Relaxed structures: RbLiCd3O4

Films of RbLiCd3O4 with (010) faces were cut to different thicknesses. Each has the bulk's composition, and bare surfaces. Indices refer to the conventional cell of the ordered crystal (Cm). The in-plane lattice was held at the bulk's, and all atoms relaxed.

RbLiCd3O4 (Cm), relaxed in PBEsol:
{"group": "Cm", "cell": {"a": 11.918, "b": 3.665, "c": 8.631, "beta": 133.11}, "sites": [["Cd", "2a", 0.1156, 0.5, 0.7585], ["Cd", "2a", 0.2073, 0, 0.5309], ["Cd", "2a", 0.3634, 0, 0.1964], ["Li", "2a", 0.2907, 0.5, 0.3736], ["O", "2a", 0.0996, 0.5, 0.3392], ["O", "2a", 0.2277, 0.5, 0.0959], ["O", "2a", 0.2473, 0, 0.8137], ["O", "2a", 0.3736, 0, 0.4901], ["Rb", "2a", 0.0019, 0, 0.0037]]}

The (010) surface of RbLiCd3O4 (Cm), 3.7 Å film, relaxed in PBEsol:
18
Lattice="8.7143 -0.0002 0 -0.4821 8.6179 0 0 0 14.8328" pbc="T T F"
Rb 4.962 3.489 5.19
O 2.465 3.898 6.386
Cd 0.404 4.126 6.578
O 7.279 3.21 6.662
Li 1.172 7.827 7.038
O 0.233 6.228 7.169
O 5.166 5.215 7.311
Cd 7.67 1.325 7.424
Cd 3.072 5.634 7.409
Cd 6.902 6.263 7.371
O 1.05 0.906 7.522
Cd 2.786 1.955 7.462
O 4.831 1.919 7.663
Li 5.77 3.518 7.795
O 2.681 7.519 8.171
Cd 4.52 8.435 8.255
O 6.582 8.207 8.447
Rb 0.364 7.798 9.643

The (010) surface of RbLiCd3O4 (Cm), 5.5 Å film, relaxed in PBEsol:
27
Lattice="8.7143 -0.0002 0 -0.4821 8.6179 0 0 0 16.6656" pbc="T T F"
Rb 4.113 4.051 6.428
Li 1.731 8.052 6.448
O 2.037 1.339 6.466
O 0.545 6.535 6.513
Cd 6.503 1.375 6.622
O 7.352 3.329 6.551
O 6.059 7.95 6.612
Cd 0.682 2.888 6.68
Cd 7.277 6.025 6.721
Cd 3.171 1.436 8.333
O 5.227 2.16 8.333
Li 6.579 3.631 8.333
O 1.996 3.755 8.333
O 5.888 5.42 8.333
Cd 1.518 5.834 8.333
Cd 4.78 7.422 8.333
O 2.689 7.727 8.333
Rb -0.286 8.579 8.333
Cd 7.277 6.025 9.945
Cd 6.503 1.375 10.044
Cd 0.682 2.888 9.986
O 7.352 3.329 10.115
O 6.059 7.95 10.054
O 2.037 1.339 10.199
Rb 4.113 4.051 10.237
O 0.545 6.535 10.153
Li 1.731 8.052 10.218

The (010) surface of RbLiCd3O4 (Cm), 7.3 Å film, relaxed in PBEsol:
36
Lattice="8.7143 -0.0002 0 -0.4821 8.6179 0 0 0 18.4984" pbc="T T F"
Rb 4.148 4.094 6.383
O 7.314 3.352 6.479
O 0.626 6.483 6.52
Li 1.654 8.037 6.459
O 1.87 1.248 6.579
Cd 6.524 1.395 6.578
O 6.134 7.982 6.621
Cd 7.351 6.03 6.708
Cd 0.629 2.908 6.751
O 5.146 2.171 8.22
O 5.966 5.455 8.231
Cd 3.106 1.413 8.331
Li 6.616 3.633 8.278
O 1.988 3.743 8.303
Cd 4.907 7.435 8.334
Cd 1.531 5.844 8.362
O 2.797 7.682 8.427
Rb -0.4 8.569 8.511
Rb 4.199 4.26 9.988
Cd 6.129 1.535 10.137
O 7.395 3.373 10.071
Cd 0.791 3.126 10.165
Cd 7.222 5.722 10.168
Li 2.018 7.942 10.22
O 6.104 8.052 10.195
O 1.85 1.146 10.268
O 0.548 6.48 10.279
Cd 4.745 7.217 11.748
Cd 3.235 1.721 11.79
O 2.018 3.673 11.877
O 5.986 5.557 11.919
Cd 1.926 5.704 11.92
O 5.225 2.174 11.978
Li 6.252 3.728 12.039
O 2.716 7.661 12.02
Rb -0.45 8.403 12.116
